Relaxed structures from a DFT study of Cu (Fm-3m); under a constant hydrostatic tension of 2 GPa, in tension along [111]

They can include metastable forms, forms that only their symmetry keeps from distorting, and reference structures, such as a clean host or a free molecule. Many lattices were held, and may come from another functional.

The crystal (Cu), relaxed in r2SCAN with its tensile strain held at 1% and its other strains free, under a hydrostatic tension of 2 GPa:
{"group": "R-3m", "cell": {"a": 2.531, "c": 6.277}, "sites": [["Cu", "3a", 0, 0, 0]]}

The crystal (Cu), relaxed in r2SCAN with its tensile strain held at 2.5% and its other strains free, under a hydrostatic tension of 2 GPa:
{"group": "R-3m", "cell": {"a": 2.522, "c": 6.371}, "sites": [["Cu", "3a", 0, 0, 0]]}

The crystal (Cu), relaxed in r2SCAN with its tensile strain held at 5% and its other strains free, under a hydrostatic tension of 2 GPa:
{"group": "R-3m", "cell": {"a": 2.51, "c": 6.526}, "sites": [["Cu", "3a", 0, 0, 0]]}

The crystal (Cu), relaxed in r2SCAN with its tensile strain held at 7.5% and its other strains free, under a hydrostatic tension of 2 GPa:
{"group": "R-3m", "cell": {"a": 2.5, "c": 6.681}, "sites": [["Cu", "3a", 0, 0, 0]]}

The crystal (Cu), relaxed in r2SCAN with its tensile strain held at 10% and its other strains free, under a hydrostatic tension of 2 GPa:
{"group": "R-3m", "cell": {"a": 2.492, "c": 6.837}, "sites": [["Cu", "3a", 0, 0, 0]]}

The crystal (Cu), relaxed in r2SCAN with its tensile strain held at 12.5% and its other strains free, under a hydrostatic tension of 2 GPa:
{"group": "R-3m", "cell": {"a": 2.484, "c": 6.992}, "sites": [["Cu", "3a", 0, 0, 0]]}

The crystal (Cu), relaxed in r2SCAN with its tensile strain held at 15% and its other strains free, under a hydrostatic tension of 2 GPa:
{"group": "R-3m", "cell": {"a": 2.478, "c": 7.148}, "sites": [["Cu", "3a", 0, 0, 0]]}

The crystal (Cu), relaxed in r2SCAN with its tensile strain held at 17.5% and its other strains free, under a hydrostatic tension of 2 GPa:
{"group": "R-3m", "cell": {"a": 2.472, "c": 7.303}, "sites": [["Cu", "3a", 0, 0, 0]]}

The crystal (Cu), relaxed in r2SCAN with its tensile strain held at 20% and its other strains free, under a hydrostatic tension of 2 GPa:
{"group": "R-3m", "cell": {"a": 2.467, "c": 7.458}, "sites": [["Cu", "3a", 0, 0, 0]]}

The crystal (Cu), relaxed in r2SCAN with its tensile strain held at 25% and its other strains free, under a hydrostatic tension of 2 GPa:
{"group": "R-3m", "cell": {"a": 2.459, "c": 7.769}, "sites": [["Cu", "3a", 0, 0, 0]]}

The crystal (Cu), relaxed in r2SCAN with its tensile strain held at 27.5% and its other strains free, under a hydrostatic tension of 2 GPa:
{"group": "R-3m", "cell": {"a": 2.455, "c": 7.924}, "sites": [["Cu", "3a", 0, 0, 0]]}

The crystal (Cu), relaxed in r2SCAN with its tensile strain held at 22.5% and its other strains free, under a hydrostatic tension of 2 GPa:
{"group": "R-3m", "cell": {"a": 2.463, "c": 7.614}, "sites": [["Cu", "3a", 0, 0, 0]]}

The crystal (Cu), relaxed in r2SCAN with its tensile strain held at 16.25% and its other strains free, under a hydrostatic tension of 2 GPa:
{"group": "R-3m", "cell": {"a": 2.475, "c": 7.225}, "sites": [["Cu", "3a", 0, 0, 0]]}

The crystal (Cu), relaxed in r2SCAN with its tensile strain held at 15.62% and its other strains free, under a hydrostatic tension of 2 GPa:
{"group": "R-3m", "cell": {"a": 2.476, "c": 7.186}, "sites": [["Cu", "3a", 0, 0, 0]]}

The crystal (Cu), relaxed in PBEsol with its tensile strain held at 1% and its other strains free, under a hydrostatic tension of 2 GPa:
{"group": "R-3m", "cell": {"a": 2.524, "c": 6.259}, "sites": [["Cu", "3a", 0, 0, 0]]}

The crystal (Cu), relaxed in PBEsol with its tensile strain held at 2.5% and its other strains free, under a hydrostatic tension of 2 GPa:
{"group": "R-3m", "cell": {"a": 2.515, "c": 6.352}, "sites": [["Cu", "3a", 0, 0, 0]]}

The crystal (Cu), relaxed in PBEsol with its tensile strain held at 5% and its other strains free, under a hydrostatic tension of 2 GPa:
{"group": "R-3m", "cell": {"a": 2.502, "c": 6.507}, "sites": [["Cu", "3a", 0, 0, 0]]}

The crystal (Cu), relaxed in PBEsol with its tensile strain held at 7.5% and its other strains free, under a hydrostatic tension of 2 GPa:
{"group": "R-3m", "cell": {"a": 2.492, "c": 6.662}, "sites": [["Cu", "3a", 0, 0, 0]]}

The crystal (Cu), relaxed in PBEsol with its tensile strain held at 10% and its other strains free, under a hydrostatic tension of 2 GPa:
{"group": "R-3m", "cell": {"a": 2.484, "c": 6.817}, "sites": [["Cu", "3a", 0, 0, 0]]}

The crystal (Cu), relaxed in PBEsol with its tensile strain held at 12.5% and its other strains free, under a hydrostatic tension of 2 GPa:
{"group": "R-3m", "cell": {"a": 2.476, "c": 6.972}, "sites": [["Cu", "3a", 0, 0, 0]]}

The crystal (Cu), relaxed in PBEsol with its tensile strain held at 15% and its other strains free, under a hydrostatic tension of 2 GPa:
{"group": "R-3m", "cell": {"a": 2.47, "c": 7.127}, "sites": [["Cu", "3a", 0, 0, 0]]}

The crystal (Cu), relaxed in PBEsol with its tensile strain held at 17.5% and its other strains free, under a hydrostatic tension of 2 GPa:
{"group": "R-3m", "cell": {"a": 2.464, "c": 7.281}, "sites": [["Cu", "3a", 0, 0, 0]]}

The crystal (Cu), relaxed in PBEsol with its tensile strain held at 20% and its other strains free, under a hydrostatic tension of 2 GPa:
{"group": "R-3m", "cell": {"a": 2.459, "c": 7.436}, "sites": [["Cu", "3a", 0, 0, 0]]}

The crystal (Cu), relaxed in PBEsol with its tensile strain held at 25% and its other strains free, under a hydrostatic tension of 2 GPa:
{"group": "R-3m", "cell": {"a": 2.451, "c": 7.746}, "sites": [["Cu", "3a", 0, 0, 0]]}

The crystal (Cu), relaxed in PBEsol with its tensile strain held at 27.5% and its other strains free, under a hydrostatic tension of 2 GPa:
{"group": "R-3m", "cell": {"a": 2.446, "c": 7.901}, "sites": [["Cu", "3a", 0, 0, 0]]}

The crystal (Cu), relaxed in PBEsol with its tensile strain held at 22.5% and its other strains free, under a hydrostatic tension of 2 GPa:
{"group": "R-3m", "cell": {"a": 2.455, "c": 7.591}, "sites": [["Cu", "3a", 0, 0, 0]]}

The crystal (Cu), relaxed in RPBE with its tensile strain held at 1% and its other strains free, under a hydrostatic tension of 2 GPa:
{"group": "R-3m", "cell": {"a": 2.606, "c": 6.462}, "sites": [["Cu", "3a", 0, 0, 0]]}

The crystal (Cu), relaxed in RPBE with its tensile strain held at 2.5% and its other strains free, under a hydrostatic tension of 2 GPa:
{"group": "R-3m", "cell": {"a": 2.597, "c": 6.558}, "sites": [["Cu", "3a", 0, 0, 0]]}

The crystal (Cu), relaxed in RPBE with its tensile strain held at 5% and its other strains free, under a hydrostatic tension of 2 GPa:
{"group": "R-3m", "cell": {"a": 2.585, "c": 6.718}, "sites": [["Cu", "3a", 0, 0, 0]]}

The crystal (Cu), relaxed in RPBE with its tensile strain held at 7.5% and its other strains free, under a hydrostatic tension of 2 GPa:
{"group": "R-3m", "cell": {"a": 2.575, "c": 6.878}, "sites": [["Cu", "3a", 0, 0, 0]]}

The crystal (Cu), relaxed in RPBE with its tensile strain held at 10% and its other strains free, under a hydrostatic tension of 2 GPa:
{"group": "R-3m", "cell": {"a": 2.567, "c": 7.038}, "sites": [["Cu", "3a", 0, 0, 0]]}

The crystal (Cu), relaxed in RPBE with its tensile strain held at 12.5% and its other strains free, under a hydrostatic tension of 2 GPa:
{"group": "R-3m", "cell": {"a": 2.56, "c": 7.198}, "sites": [["Cu", "3a", 0, 0, 0]]}

The crystal (Cu), relaxed in RPBE with its tensile strain held at 15% and its other strains free, under a hydrostatic tension of 2 GPa:
{"group": "R-3m", "cell": {"a": 2.554, "c": 7.358}, "sites": [["Cu", "3a", 0, 0, 0]]}

The crystal (Cu), relaxed in RPBE with its tensile strain held at 17.5% and its other strains free, under a hydrostatic tension of 2 GPa:
{"group": "R-3m", "cell": {"a": 2.548, "c": 7.518}, "sites": [["Cu", "3a", 0, 0, 0]]}

The crystal (Cu), relaxed in RPBE with its tensile strain held at 20% and its other strains free, under a hydrostatic tension of 2 GPa:
{"group": "R-3m", "cell": {"a": 2.543, "c": 7.678}, "sites": [["Cu", "3a", 0, 0, 0]]}

The crystal (Cu), relaxed in RPBE with its tensile strain held at 25% and its other strains free, under a hydrostatic tension of 2 GPa:
{"group": "R-3m", "cell": {"a": 2.535, "c": 7.998}, "sites": [["Cu", "3a", 0, 0, 0]]}

The crystal (Cu), relaxed in RPBE with its tensile strain held at 27.5% and its other strains free, under a hydrostatic tension of 2 GPa:
{"group": "R-3m", "cell": {"a": 2.532, "c": 8.158}, "sites": [["Cu", "3a", 0, 0, 0]]}

The crystal (Cu), relaxed in RPBE with its tensile strain held at 22.5% and its other strains free, under a hydrostatic tension of 2 GPa:
{"group": "R-3m", "cell": {"a": 2.539, "c": 7.838}, "sites": [["Cu", "3a", 0, 0, 0]]}
